Relaxed surfaces of Ir2Si3Te3 (R-3)

Miller indices refer to the conventional cell with roughly a = 12.4 Å, c = 15.2 Å. A slab's termination, or an adsorbate's site, needn't be the most stable one. Unless it was free, the lattice is the bulk crystal's, which may come from another functional.

A (10-11) slab (16 Ir, 24 Si and 24 Te atoms), relaxed in r2SCAN+D4 with the first 32 atoms held:
64
Lattice="8.8258 0 0 -0.0619 8.8255 0 0 0 30.7571" pbc="T T F"
Te 7.603 0 11.63
Te 4.342 7.503 11.565
Si 4.41 1.507 11.734
Si 1.42 0.011 11.856
Ir 2.241 2.131 12.394
Ir 6.649 6.463 12.501
Ir 6.478 2.225 12.594
Ir 2.06 6.719 12.649
Si 5.799 4.389 13.213
Si 8.763 5.931 13.34
Te 3.154 4.445 13.441
Te 0.008 3.103 13.496
Si 5.931 1.4 14.71
Te 5.661 7.581 14.719
Te 3.102 1.245 14.762
Si 2.833 7.425 14.772
Te 5.61 4.381 16.041
Te 8.755 5.723 15.985
Si 0.001 2.895 16.141
Si 2.965 4.436 16.268
Ir 6.704 2.107 16.833
Ir 2.286 6.601 16.888
Ir 2.115 2.362 16.981
Ir 6.523 6.695 17.088
Si 7.343 8.815 17.626
Si 4.354 7.319 17.748
Te 1.223 0 17.852
Te 4.422 1.322 17.917
Si 1.476 3.038 19.14
Te 7.473 3.207 19.113
Te 1.229 5.68 19.194
Si 7.226 5.849 19.167
Te 0.045 5.651 7.045
Te 5.635 4.316 7.205
Si 0.092 2.951 7.551
Si 3.148 4.352 7.87
Ir 6.838 2.087 8.109
Ir 2.337 6.43 8.241
Ir 2.175 2.332 8.304
Ir 6.637 6.575 8.285
Si 7.428 8.74 8.779
Si 4.449 7.231 8.891
Te 4.503 1.176 8.958
Te 1.239 8.742 9.006
Te 7.495 3.182 10.301
Si 7.263 5.847 10.32
Si 1.493 2.995 10.363
Te 1.232 5.65 10.396
Te 4.255 7.599 20.412
Te 7.535 0.096 20.464
Si 4.262 1.601 20.523
Si 1.356 0.121 20.762
Ir 2.15 2.252 21.242
Ir 6.577 6.539 21.328
Ir 6.36 2.319 21.387
Ir 1.994 6.827 21.509
Si 5.609 4.481 21.679
Si 8.708 5.884 21.946
Te 3.167 4.541 22.357
Te 8.723 3.271 22.518
Si 5.352 1.134 23.061
Te 2.936 1.372 23.746
Si 2.732 7.44 23.665
Te 5.691 7.554 23.727

A (10-11) slab (16 Ir, 24 Si and 24 Te atoms), relaxed in r2SCAN+D4:
64
Lattice="8.8258 0 0 -0.0619 8.8255 0 0 0 32.0136" pbc="T T F"
Te 6.106 8.659 7.498
Si 4.062 6.892 7.625
Te 0.082 5.594 8.193
Te 5.624 4.312 8.33
Si 0.095 3.001 8.848
Si 3.221 4.353 9.159
Ir 6.856 1.984 9.319
Ir 2.515 6.511 9.374
Ir 6.622 6.687 9.503
Ir 2.195 2.355 9.61
Si 7.506 8.74 10.133
Si 4.515 7.34 10.243
Te 1.291 8.752 10.228
Te 4.526 1.247 10.309
Te 7.484 3.177 11.542
Te 1.238 5.668 11.629
Si 7.253 5.815 11.55
Si 1.46 3.034 11.659
Te 4.343 7.525 12.863
Te 7.564 8.823 12.915
Si 4.399 1.506 12.969
Si 1.434 0.008 13.125
Ir 2.231 2.134 13.677
Ir 6.645 6.46 13.758
Ir 6.466 2.227 13.85
Ir 2.056 6.716 13.919
Si 5.79 4.39 14.475
Si 8.761 5.914 14.59
Te 3.148 4.445 14.712
Te -0.003 3.101 14.771
Te 3.099 1.246 16.033
Si 5.928 1.406 15.971
Si 2.836 7.42 16.043
Te 5.665 7.579 15.981
Te 8.767 5.724 17.243
Te 5.616 4.381 17.302
Si 0.003 2.911 17.423
Si 2.974 4.435 17.539
Ir 6.708 2.11 18.095
Ir 2.298 6.599 18.163
Ir 2.119 2.366 18.255
Ir 6.533 6.691 18.336
Si 7.33 8.818 18.888
Si 4.365 7.319 19.044
Te 1.2 0.003 19.099
Te 4.421 1.3 19.151
Te 7.526 3.157 20.385
Si 7.304 5.791 20.355
Si 1.511 3.01 20.463
Te 1.28 5.648 20.471
Te 4.238 7.579 21.704
Te 7.472 0.074 21.785
Si 4.249 1.486 21.771
Si 1.258 0.085 21.88
Ir 6.569 6.47 22.404
Ir 2.142 2.138 22.511
Ir 6.249 2.315 22.639
Ir 1.908 6.842 22.695
Si 5.543 4.472 22.854
Si 8.668 5.825 23.166
Te 3.14 4.514 23.684
Te 8.682 3.231 23.821
Si 4.702 1.933 24.389
Te 2.658 0.166 24.515

A (0001) slab (16 Ir, 24 Si and 24 Te atoms), relaxed in r2SCAN+D4:
64
Lattice="12.4377 0 0 -6.2188 10.7713 0 0 0 24.6084" pbc="T T F"
Te -0.849 5.219 7.184
Te -4.503 8.971 7.197
Te 1.814 7.579 7.361
Te 9.259 2.751 8.017
Te 3.963 1.325 8.07
Te 5.25 6.672 8.132
Ir 2.968 5.446 8.72
Ir 9.309 5.4 8.665
Ir -6.058 10.657 8.666
Ir 6.267 0.039 8.766
Si 0.79 4.617 8.97
Si -3.181 7.695 8.977
Si 1.806 9.318 9.082
Si 7.332 1.874 9.628
Si 4.106 3.549 9.585
Si 7.125 5.395 9.578
Si -1.003 1.739 9.66
Si -4.018 10.737 9.722
Si 5.207 8.984 9.763
Si -2.119 4.778 10.598
Si 3.094 6.613 10.656
Si -0.987 10.147 10.664
Ir -0.111 3.591 10.844
Ir 6.18 3.601 10.806
Ir 3.16 8.95 10.939
Ir -3.005 8.998 10.903
Te 9.397 0.826 11.193
Te 2.16 2.217 11.159
Te 7.057 7.769 11.23
Te 5.344 1.577 12.267
Te 8.34 3.893 12.316
Te 4.903 5.345 12.32
Te 1.316 5.426 12.289
Te -2.121 6.878 12.293
Te 0.875 9.194 12.342
Te -0.839 3.002 13.378
Te 4.059 8.555 13.45
Te -3.178 9.946 13.415
Ir 3.059 1.822 13.67
Ir 9.223 1.774 13.705
Ir 0.039 7.17 13.803
Ir 6.33 7.181 13.764
Si 7.206 0.624 13.944
Si 3.124 4.159 13.953
Si 8.337 5.993 14.011
Si 1.012 1.788 14.845
Si 10.237 0.034 14.886
Si -5.216 9.032 14.948
Si -0.906 5.377 15.031
Si 2.113 7.222 15.023
Si -1.114 8.897 14.98
Si 4.413 1.453 15.527
Si 9.4 3.076 15.632
Si 5.429 6.154 15.638
Ir -0.049 10.732 15.843
Ir 12.277 0.114 15.942
Ir 3.25 5.325 15.888
Ir -3.09 5.371 15.943
Te 0.969 4.099 16.476
Te 2.256 9.446 16.538
Te -3.04 8.021 16.591
Te 4.405 3.193 17.247
Te 10.721 1.801 17.412
Te 7.068 5.552 17.424

A (10-14) slab (24 Ir, 36 Si and 36 Te atoms), relaxed in r2SCAN+D4:
96
Lattice="12.4377 0 0 0 15.2509 0 0 0 25.2417" pbc="T T F"
Te 8.595 2.388 7.29
Ir 6.298 3.758 7.54
Si 4.671 5.272 7.529
Ir 12.367 3.711 7.628
Te 3.123 1 7.736
Te 0.762 13.641 7.791
Si 0.931 5.577 8.309
Te 10.433 11.672 8.436
Si 10.285 4.145 8.541
Si 2.986 8.486 8.564
Te 11.604 7.374 8.692
Te 1.154 10.236 8.835
Si 5.173 2.314 8.896
Ir 3.086 6.193 8.917
Te 4.881 10.117 8.898
Si 1.108 2.384 9.08
Si 7.275 5.033 9.141
Ir 9.281 6.145 9.074
Te 7.111 12.708 9.051
Ir 3.095 13.983 9.185
Ir 9.417 14.032 9.22
Si 11.584 14.849 9.284
Te 8.43 8.718 9.355
Si 8.319 0.835 9.5
Te 3.099 3.837 10.124
Si 2.959 11.815 10.127
Si 5.258 14.317 10.056
Te 5.394 6.496 10.362
Ir 6.23 1.154 10.637
Te 10.246 2.534 10.612
Si 10.355 10.213 10.632
Ir 0.1 1.121 10.738
Si 2.101 15.168 10.834
Ir 12.356 8.887 10.886
Ir 6.224 8.928 10.959
Te 2.185 7.533 11.113
Te 7.066 3.53 11.44
Si 7.247 11.011 11.403
Si 9.367 13.523 11.417
Te 9.342 6.142 11.615
Si 4.179 9.366 12.001
Te 4.076 1.386 12.145
Te 5.359 12.655 12.322
Ir 3.03 11.321 12.442
Ir 9.3 11.419 12.418
Si 11.402 7.525 12.545
Si 0.953 10.235 12.482
Te 7.564 0.021 12.587
Si 7.255 7.654 12.697
Te 11.093 15.158 12.654
Ir 9.356 3.761 12.824
Ir 3.189 3.858 12.799
Si 5.266 4.944 12.76
Te 0.86 2.525 12.92
Te 2.143 13.793 13.097
Si 2.04 5.814 13.24
Te 9.315 9.037 13.626
Si 9.29 1.656 13.825
Si 11.409 4.168 13.839
Te 11.59 11.649 13.802
Te 4.034 7.647 14.129
Ir 12.432 6.252 14.283
Si 4.118 0.011 14.408
Ir 6.301 6.293 14.356
Ir 6.119 14.058 14.503
Si 8.301 4.966 14.61
Te 8.41 12.645 14.63
Ir 12.426 14.025 14.605
Te 0.825 8.684 14.879
Si 3.26 3.365 15.115
Te 3.12 11.342 15.118
Si 0.961 0.862 15.186
Si 10.338 14.344 15.742
Te 10.226 6.461 15.887
Si 7.072 0.331 15.958
Ir 9.239 1.147 16.021
Ir 3.124 1.196 16.056
Si 11.381 10.147 16.101
Te 11.545 2.471 16.191
Ir 9.376 9.034 16.167
Si 5.111 12.796 16.162
Te 1.338 5.062 16.343
Ir 3.133 8.986 16.325
Si 1.046 12.866 16.346
Te 5.065 4.943 16.407
Te 7.052 7.806 16.55
Si 3.233 6.693 16.677
Si 8.372 11.034 16.7
Te 8.223 3.507 16.806
Si 5.288 9.602 16.933
Te 5.457 1.538 17.451
Te 3.096 14.18 17.506
Ir 6.289 11.468 17.614
Si 1.548 9.907 17.712
Ir 12.358 11.421 17.702
Te 10.062 12.792 17.952

A (2-1-13) slab (24 Ir, 36 Si and 36 Te atoms), relaxed in r2SCAN+D4:
96
Lattice="8.8258 0 0 -0.0619 19.6795 0 0 0 27.8674" pbc="T T F"
Te 6.545 16.795 7.278
Ir 6.729 1.007 7.468
Si 4.56 1.314 8.042
Te 1.377 2.344 8.741
Si 6.809 18.82 8.692
Si 0.105 5.827 8.849
Si 7.603 2.594 8.858
Ir 6.874 4.809 9.041
Te 5.619 7.171 9.086
Te 5.918 10.711 9.191
Ir 6.413 14.945 9.226
Te 4.519 3.675 9.316
Ir 2.161 4.908 9.26
Te 0.059 8.454 9.493
Si 3.155 6.914 9.73
Si 3.496 10.478 9.938
Te -0.028 15.124 10.036
Te 3.105 12.923 10.399
Te 4.37 0.296 10.549
Si 5.991 13.078 10.553
Te 3.103 16.352 10.722
Si 5.742 16.443 10.762
Ir 2.401 8.755 10.922
Ir 6.62 18.61 10.963
Ir 6.613 8.808 11.101
Ir 2.085 18.743 11.181
Si 1.425 1.307 11.346
Te 7.619 1.395 11.27
Si 8.764 17.732 11.326
Si 1.442 4.626 11.388
Te 7.502 4.837 11.489
Si 4.402 2.749 11.896
Si 4.495 9.012 12.044
Si 0.001 13.77 12.374
Si 7.417 10.468 12.507
Te 1.224 7.015 12.594
Si 7.282 7.198 12.654
Te 1.22 10.379 12.726
Ir 2.232 2.96 12.809
Ir 6.718 12.714 12.762
Ir 2.118 12.883 12.952
Ir 6.454 2.977 13.072
Te 5.61 15.097 13.125
Si 2.961 15.066 13.235
Si 2.885 18.368 13.288
Te 4.423 11.554 13.361
Te 5.678 18.605 13.424
Te 8.76 16.329 13.578
Te 0.004 3.35 14.289
Te 3.086 1.075 14.443
Te 4.341 8.126 14.506
Si 5.878 1.311 14.579
Si 5.803 4.613 14.632
Te 3.153 4.583 14.743
Ir 2.31 16.702 14.795
Ir 6.646 6.796 14.915
Ir 2.046 6.966 15.106
Te 7.544 9.301 15.141
Ir 6.532 16.72 15.058
Si 1.482 12.482 15.214
Te 7.54 12.665 15.274
Si 1.346 9.211 15.36
Si 8.762 5.909 15.493
Si 4.269 10.668 15.823
Si 4.362 16.931 15.971
Te 1.262 14.842 16.378
Si 0 1.948 16.542
Si 7.322 15.053 16.479
Si 7.339 18.373 16.521
Te 1.145 18.284 16.597
Ir 6.679 0.937 16.687
Ir 2.151 10.871 16.766
Ir 2.143 1.07 16.905
Ir 6.363 10.925 16.945
Si 3.022 3.236 17.105
Te 5.661 3.328 17.146
Si 2.773 6.601 17.314
Te 4.394 19.383 17.318
Te 5.659 6.756 17.469
Te 8.792 4.556 17.832
Si 5.267 9.201 17.93
Si 5.609 12.765 18.138
Te 8.704 11.226 18.375
Ir 2.351 4.734 18.641
Ir 6.603 14.771 18.608
Te 4.245 16.004 18.552
Te 2.846 8.969 18.677
Te 3.145 12.509 18.782
Ir 1.89 14.87 18.826
Si 8.658 13.852 19.018
Si 1.161 17.085 19.009
Te 7.386 17.335 19.126
Si 1.955 0.859 19.176
Si 4.204 18.366 19.825
Ir 2.035 18.672 20.4
Te 2.218 2.885 20.59
